Relaxed structures from a DFT study of CF3CO adsorbed on Rh(211)

They can include metastable forms and reference structures, such as a clean host or a free molecule. Learned potentials proposed many of the starting structures, and made any amorphous part.

A slab (C2F3ORh72), relaxed in rev-vdW-DF2 with the first 36 atoms held:
78
Lattice="10.4379 0 0 -2.0876 10.227 0 0 0 25" pbc="T T F"
Rh 9.394 0.852 6
Rh 7.307 2.557 6
Rh 5.219 4.261 6
Rh 3.131 5.966 6
Rh 1.044 7.67 6
Rh -1.044 9.375 6
Rh 3.479 0 6.778
Rh 1.392 1.704 6.778
Rh -0.696 3.409 6.778
Rh 7.654 5.114 6.778
Rh 5.567 6.818 6.778
Rh 3.479 8.523 6.778
Rh 5.915 0.852 7.556
Rh 3.827 2.557 7.556
Rh 1.74 4.261 7.556
Rh -0.348 5.966 7.556
Rh 8.002 7.67 7.556
Rh 5.915 9.375 7.556
Rh 0 0 8.334
Rh 8.35 1.704 8.334
Rh 6.263 3.409 8.334
Rh 4.175 5.114 8.334
Rh 2.088 6.818 8.334
Rh 0 8.523 8.334
Rh 2.436 0.852 9.112
Rh 0.348 2.557 9.112
Rh 8.698 4.261 9.112
Rh 6.611 5.966 9.112
Rh 4.523 7.67 9.112
Rh 2.436 9.375 9.112
Rh 6.959 0 9.89
Rh 4.871 1.704 9.89
Rh 2.783 3.409 9.89
Rh 0.696 5.114 9.89
Rh -1.392 6.818 9.89
Rh 6.959 8.523 9.89
Rh 9.38 0.839 10.656
Rh 7.299 2.535 10.652
Rh 5.219 4.236 10.68
Rh 3.119 5.952 10.65
Rh 1.03 7.653 10.653
Rh -1.057 9.362 10.651
Rh 1.371 1.677 11.397
Rh 9.712 3.372 11.409
Rh 7.636 5.088 11.397
Rh 5.545 6.797 11.394
Rh 3.459 8.498 11.402
Rh 1.374 10.201 11.392
Rh 5.909 0.85 12.163
Rh 3.815 2.556 12.175
Rh 1.732 4.258 12.172
Rh -0.346 5.971 12.171
Rh 8 7.678 12.174
Rh 5.906 9.374 12.179
Rh 10.416 0.008 13.018
Rh 4.171 5.099 13.022
Rh 2.088 6.817 13.028
Rh -0.011 8.537 13.026
Rh 6.286 3.445 13.069
Rh 8.357 1.742 13.2
Rh 2.444 0.848 13.692
Rh 0.373 2.551 13.701
Rh 8.735 4.321 13.699
Rh 6.603 5.999 13.697
Rh 4.505 7.623 13.696
Rh 2.405 9.339 13.696
Rh 4.787 1.616 14.432
Rh 2.741 3.378 14.416
Rh 0.689 5.095 14.415
Rh 9.024 6.815 14.413
Rh 6.918 8.486 14.417
Rh 4.817 10.176 14.417
C 7.49 1.807 15.065
O 6.464 2.687 15.139
F 9.411 1.096 16.329
C 8.306 1.874 16.364
F 8.711 3.144 16.637
F 7.551 1.463 17.414

A slab (C2F3ORh72), relaxed in rev-vdW-DF2 with the first 36 atoms held:
78
Lattice="10.4379 0 0 -2.0876 10.227 0 0 0 25" pbc="T T F"
Rh 9.394 0.852 6
Rh 7.307 2.557 6
Rh 5.219 4.261 6
Rh 3.131 5.966 6
Rh 1.044 7.67 6
Rh -1.044 9.375 6
Rh 3.479 0 6.778
Rh 1.392 1.704 6.778
Rh -0.696 3.409 6.778
Rh 7.654 5.114 6.778
Rh 5.567 6.818 6.778
Rh 3.479 8.523 6.778
Rh 5.915 0.852 7.556
Rh 3.827 2.557 7.556
Rh 1.74 4.261 7.556
Rh -0.348 5.966 7.556
Rh 8.002 7.67 7.556
Rh 5.915 9.375 7.556
Rh 0 0 8.334
Rh 8.35 1.704 8.334
Rh 6.263 3.409 8.334
Rh 4.175 5.114 8.334
Rh 2.088 6.818 8.334
Rh 0 8.523 8.334
Rh 2.436 0.852 9.112
Rh 0.348 2.557 9.112
Rh 8.698 4.261 9.112
Rh 6.611 5.966 9.112
Rh 4.523 7.67 9.112
Rh 2.436 9.375 9.112
Rh 6.959 0 9.89
Rh 4.871 1.704 9.89
Rh 2.783 3.409 9.89
Rh 0.696 5.114 9.89
Rh -1.392 6.818 9.89
Rh 6.959 8.523 9.89
Rh 9.384 0.837 10.651
Rh 7.292 2.539 10.653
Rh 5.208 4.246 10.651
Rh 3.107 5.961 10.68
Rh 1.024 7.658 10.652
Rh -1.054 9.358 10.656
Rh 1.369 1.678 11.397
Rh 9.72 3.387 11.392
Rh 7.635 5.089 11.402
Rh 5.551 6.792 11.393
Rh 3.458 8.499 11.397
Rh 1.361 10.189 11.409
Rh 5.92 0.854 12.171
Rh 3.825 2.548 12.172
Rh 1.741 4.249 12.175
Rh -0.348 5.96 12.163
Rh 8.004 7.661 12.179
Rh 5.923 9.373 12.174
Rh 8.366 1.696 13.026
Rh 6.261 3.409 13.028
Rh 4.161 5.106 13.022
Rh -2.076 10.207 13.019
Rh 2.117 6.848 13.069
Rh 0.035 8.536 13.204
Rh 2.425 0.875 13.701
Rh 0.342 2.564 13.692
Rh 8.669 4.224 13.696
Rh 6.568 5.938 13.696
Rh 4.557 7.669 13.698
Rh 2.486 9.422 13.7
Rh 4.854 1.693 14.415
Rh 2.761 3.361 14.416
Rh 0.626 5.013 14.433
Rh 9.007 6.753 14.418
Rh 6.931 8.475 14.417
Rh 4.872 10.204 14.413
O 1.339 6.868 15.142
C 0.271 7.697 15.069
F -0.812 9.43 16.34
C 0.172 8.503 16.373
F 1.333 9.153 16.651
F -0.082 7.676 17.417

A slab (C2F3ORh72), relaxed in rev-vdW-DF2 with the first 36 atoms held:
78
Lattice="10.4379 0 0 -2.0876 10.227 0 0 0 25" pbc="T T F"
Rh 9.394 0.852 6
Rh 7.307 2.557 6
Rh 5.219 4.261 6
Rh 3.131 5.966 6
Rh 1.044 7.67 6
Rh -1.044 9.375 6
Rh 3.479 0 6.778
Rh 1.392 1.704 6.778
Rh -0.696 3.409 6.778
Rh 7.654 5.114 6.778
Rh 5.567 6.818 6.778
Rh 3.479 8.523 6.778
Rh 5.915 0.852 7.556
Rh 3.827 2.557 7.556
Rh 1.74 4.261 7.556
Rh -0.348 5.966 7.556
Rh 8.002 7.67 7.556
Rh 5.915 9.375 7.556
Rh 0 0 8.334
Rh 8.35 1.704 8.334
Rh 6.263 3.409 8.334
Rh 4.175 5.114 8.334
Rh 2.088 6.818 8.334
Rh 0 8.523 8.334
Rh 2.436 0.852 9.112
Rh 0.348 2.557 9.112
Rh 8.698 4.261 9.112
Rh 6.611 5.966 9.112
Rh 4.523 7.67 9.112
Rh 2.436 9.375 9.112
Rh 6.959 0 9.89
Rh 4.871 1.704 9.89
Rh 2.783 3.409 9.89
Rh 0.696 5.114 9.89
Rh -1.392 6.818 9.89
Rh 6.959 8.523 9.89
Rh 9.383 0.84 10.66
Rh 7.294 2.542 10.655
Rh 5.208 4.248 10.657
Rh 3.119 5.951 10.656
Rh 1.032 7.651 10.657
Rh -1.054 9.363 10.657
Rh 1.375 1.687 11.393
Rh 9.722 3.392 11.397
Rh 7.634 5.091 11.401
Rh 5.55 6.797 11.402
Rh 3.464 8.497 11.4
Rh 1.376 10.201 11.398
Rh 5.922 0.841 12.187
Rh 3.827 2.556 12.178
Rh 1.731 4.265 12.181
Rh -0.368 5.98 12.217
Rh 8.005 7.67 12.172
Rh 5.916 9.373 12.179
Rh 8.353 1.704 13.04
Rh 6.262 3.402 13.038
Rh 4.176 5.114 13.039
Rh 2.082 6.818 13.037
Rh -0.002 8.524 13.029
Rh 8.348 10.223 13.037
Rh 2.431 0.846 13.693
Rh 0.344 2.539 13.693
Rh 8.693 4.245 13.695
Rh 6.599 5.943 13.696
Rh 4.502 7.66 13.698
Rh 2.431 9.367 13.697
Rh 4.833 1.662 14.415
Rh 2.75 3.366 14.415
Rh 0.674 5.056 14.417
Rh 4.843 10.19 14.42
Rh 9.04 6.78 14.467
Rh 6.937 8.47 14.474
C 7.633 8.197 16.238
O 8.603 7.418 16.432
F 6.043 9.701 17.243
C 7.122 8.926 17.504
F 8.09 9.723 18.004
F 6.768 8.035 18.453

A slab (C2F3ORh72), relaxed in rev-vdW-DF2 with the first 36 atoms held:
78
Lattice="10.4379 0 0 -2.0876 10.227 0 0 0 25" pbc="T T F"
Rh 9.394 0.852 6
Rh 7.307 2.557 6
Rh 5.219 4.261 6
Rh 3.131 5.966 6
Rh 1.044 7.67 6
Rh -1.044 9.375 6
Rh 3.479 0 6.778
Rh 1.392 1.704 6.778
Rh -0.696 3.409 6.778
Rh 7.654 5.114 6.778
Rh 5.567 6.818 6.778
Rh 3.479 8.523 6.778
Rh 5.915 0.852 7.556
Rh 3.827 2.557 7.556
Rh 1.74 4.261 7.556
Rh -0.348 5.966 7.556
Rh 8.002 7.67 7.556
Rh 5.915 9.375 7.556
Rh 0 0 8.334
Rh 8.35 1.704 8.334
Rh 6.263 3.409 8.334
Rh 4.175 5.114 8.334
Rh 2.088 6.818 8.334
Rh 0 8.523 8.334
Rh 2.436 0.852 9.112
Rh 0.348 2.557 9.112
Rh 8.698 4.261 9.112
Rh 6.611 5.966 9.112
Rh 4.523 7.67 9.112
Rh 2.436 9.375 9.112
Rh 6.959 0 9.89
Rh 4.871 1.704 9.89
Rh 2.783 3.409 9.89
Rh 0.696 5.114 9.89
Rh -1.392 6.818 9.89
Rh 6.959 8.523 9.89
Rh 9.385 0.839 10.66
Rh 7.297 2.544 10.657
Rh 5.202 4.246 10.657
Rh 3.119 5.95 10.656
Rh 1.033 7.657 10.657
Rh -1.056 9.359 10.655
Rh 1.38 1.681 11.397
Rh 9.728 3.389 11.393
Rh 7.632 5.093 11.398
Rh 5.545 6.798 11.4
Rh 3.462 8.502 11.402
Rh 1.374 10.203 11.401
Rh 5.914 0.855 12.172
Rh 3.845 2.539 12.217
Rh 1.744 4.254 12.181
Rh -0.349 5.965 12.178
Rh 7.99 7.675 12.187
Rh 5.913 9.376 12.179
Rh -0.001 0.002 13.04
Rh 8.347 1.701 13.037
Rh 6.265 3.408 13.029
Rh 4.176 5.108 13.037
Rh 2.088 6.819 13.039
Rh -0.006 8.521 13.038
Rh 2.421 0.844 13.695
Rh 0.332 2.549 13.693
Rh 8.693 4.255 13.693
Rh 6.604 5.959 13.697
Rh 4.517 7.648 13.699
Rh 2.416 9.358 13.696
Rh 2.731 3.377 14.417
Rh 0.66 5.072 14.416
Rh 9.012 6.772 14.415
Rh 6.928 8.488 14.42
Rh 4.835 1.69 14.467
Rh 4.824 10.196 14.475
C 6.502 0.594 16.239
O 5.544 1.388 16.432
F 6.253 9.624 17.232
C 7.307 0.227 17.509
F 7.814 1.337 18.082
F 4.423 9.834 18.404

A slab (C2F3ORh72), relaxed in rev-vdW-DF2 with the first 36 atoms held:
78
Lattice="10.4379 0 0 -2.0876 10.227 0 0 0 25" pbc="T T F"
Rh 9.394 0.852 6
Rh 7.307 2.557 6
Rh 5.219 4.261 6
Rh 3.131 5.966 6
Rh 1.044 7.67 6
Rh -1.044 9.375 6
Rh 3.479 0 6.778
Rh 1.392 1.704 6.778
Rh -0.696 3.409 6.778
Rh 7.654 5.114 6.778
Rh 5.567 6.818 6.778
Rh 3.479 8.523 6.778
Rh 5.915 0.852 7.556
Rh 3.827 2.557 7.556
Rh 1.74 4.261 7.556
Rh -0.348 5.966 7.556
Rh 8.002 7.67 7.556
Rh 5.915 9.375 7.556
Rh 0 0 8.334
Rh 8.35 1.704 8.334
Rh 6.263 3.409 8.334
Rh 4.175 5.114 8.334
Rh 2.088 6.818 8.334
Rh 0 8.523 8.334
Rh 2.436 0.852 9.112
Rh 0.348 2.557 9.112
Rh 8.698 4.261 9.112
Rh 6.611 5.966 9.112
Rh 4.523 7.67 9.112
Rh 2.436 9.375 9.112
Rh 6.959 0 9.89
Rh 4.871 1.704 9.89
Rh 2.783 3.409 9.89
Rh 0.696 5.114 9.89
Rh -1.392 6.818 9.89
Rh 6.959 8.523 9.89
Rh 9.384 0.837 10.656
Rh 7.3 2.547 10.656
Rh 5.213 4.246 10.66
Rh 3.124 5.95 10.66
Rh 1.039 7.656 10.656
Rh -1.055 9.358 10.653
Rh 1.372 1.683 11.396
Rh 9.723 3.387 11.407
Rh 7.642 5.088 11.409
Rh 5.559 6.792 11.396
Rh 3.47 8.505 11.388
Rh 1.377 10.2 11.394
Rh 5.921 0.851 12.181
Rh 3.832 2.552 12.176
Rh 1.724 4.263 12.187
Rh -0.345 5.961 12.181
Rh 8.02 7.651 12.194
Rh 5.919 9.369 12.176
Rh 8.35 1.7 13.034
Rh 6.276 3.407 13.044
Rh 4.178 5.11 13.041
Rh 2.093 6.827 13.031
Rh 0.001 8.514 13.029
Rh -2.082 10.21 13.026
Rh 2.445 0.829 13.69
Rh 0.362 2.498 13.682
Rh 6.594 5.963 13.692
Rh 4.51 7.663 13.69
Rh 2.437 9.364 13.694
Rh 8.687 4.236 13.808
Rh 4.842 1.658 14.418
Rh 2.775 3.345 14.412
Rh 6.911 8.5 14.413
Rh 4.844 10.179 14.417
Rh 0.723 5.016 14.464
Rh 8.985 6.844 14.455
C -0.927 4.556 15.657
O -1.092 5.761 16.152
F 9.844 2.252 16.288
C 9.499 3.48 16.756
F 8.266 3.373 17.298
F -0.073 3.788 17.747
